Relaxed point defects in Ta3Ga2N (P4132)

Each is one defect in a periodic cell, named by the atoms that it adds and removes. Nearby atoms may have rearranged, and its site needn't be the most stable one. Unless it was free, the lattice is the bulk crystal's, which may come from another functional.

One interstitial N atom (Ga32N17Ta48), relaxed in r2SCAN with the lattice free:
97
Lattice="6.9977 6.9977 6.9841 -6.9841 6.9977 -6.9977 -6.9977 6.9841 6.9977" pbc="T T T"
N -4.389 9.597 -4.351
Ta -6.156 8.383 -3.849
Ga -3.982 6.514 -3.036
Ta -4.976 10.729 -2.625
Ga -9.237 11.744 -2.235
Ta -7.33 9.561 -1.423
Ga -4.762 8.238 -1.267
Ta -2.059 7.32 -0.906
N -6.183 11.291 -0.814
Ga -2.991 3.038 -0.487
Ga -3.013 10.012 -0.492
Ta -4.365 5.576 -0.326
Ta -4.372 12.498 -0.252
Ta -11.357 12.554 -0.324
Ta -0.861 4.939 0.303
Ta -7.913 11.899 0.333
Ta -0.872 11.913 0.288
Ga -6.509 7.467 0.478
N -2.604 6.127 0.854
Ta -5.575 10.144 0.916
N -9.637 13.122 0.888
N -2.646 13.085 0.88
Ga -1.261 9.224 1.248
Ga -1.266 2.231 1.261
Ga -8.265 9.209 1.268
Ta -3.796 7.862 1.429
Ta -10.818 14.883 1.42
Ta -3.809 14.864 1.397
Ta -3.17 4.386 2.06
Ga 1.262 5.744 2.141
Ta -3.148 11.318 2.094
Ta -10.174 11.352 2.065
Ga -5.708 5.724 2.223
Ga -5.73 12.712 2.239
Ga 1.269 12.719 2.205
Ta -1.41 6.667 2.611
N -4.353 9.589 2.64
N 2.623 9.63 2.613
Ta -8.426 13.678 2.615
Ta -1.42 13.653 2.578
Ga -0.479 3.972 3.014
Ga -7.475 10.966 3.01
Ga -0.469 10.965 3.002
Ta -6.122 8.412 3.177
Ta 0.867 8.433 3.166
Ta -6.091 15.415 3.157
Ga 3.248 6.74 3.737
Ta -2.591 9.057 3.821
Ta -2.614 16.045 3.783
Ta -9.608 16.064 3.81
Ga -3.976 6.515 3.982
Ga -3.961 13.492 3.963
N -0.887 14.835 4.339
N -7.851 14.87 4.35
N -7.858 7.85 4.375
N -0.893 7.83 4.389
Ta -4.92 10.801 4.36
Ta 2.079 10.833 4.365
Ta -4.901 17.8 4.352
N 2.2 5.692 4.784
Ga -2.219 11.746 4.755
Ga -9.221 11.766 4.753
Ta -6.672 13.109 4.901
Ta 0.325 13.114 4.906
Ta 0.239 6.104 4.976
Ta -7.3 16.613 5.538
Ta -7.305 9.61 5.564
Ta -0.301 9.605 5.561
Ga -4.769 8.258 5.729
Ga 2.252 8.336 5.723
Ga -4.752 15.251 5.694
Ta 4.94 7.311 6.118
N -6.117 11.357 6.095
N 0.88 11.379 6.104
Ta -2.065 14.297 6.108
N -6.095 18.355 6.104
Ta -2.107 7.328 6.156
Ga -3.016 10.007 6.51
Ga -3.01 16.997 6.495
Ta -4.378 12.555 6.642
Ta -0.866 11.91 7.292
Ga -6.51 14.483 7.439
Ga -6.523 7.461 7.467
Ga 0.479 7.463 7.463
Ta 1.447 10.174 7.846
N -2.627 13.1 7.845
Ta -5.575 10.175 7.87
Ta -5.564 17.167 7.851
Ga -1.261 9.216 8.251
Ta -3.813 14.887 8.367
Ta -3.179 11.343 9.042
N 2.635 9.623 9.589
Ta -1.382 13.661 9.572
Ga -0.455 10.964 9.976
Ta -2.587 16.092 10.798
Ga -2.154 11.738 11.73
Ta 0.343 13.096 11.903
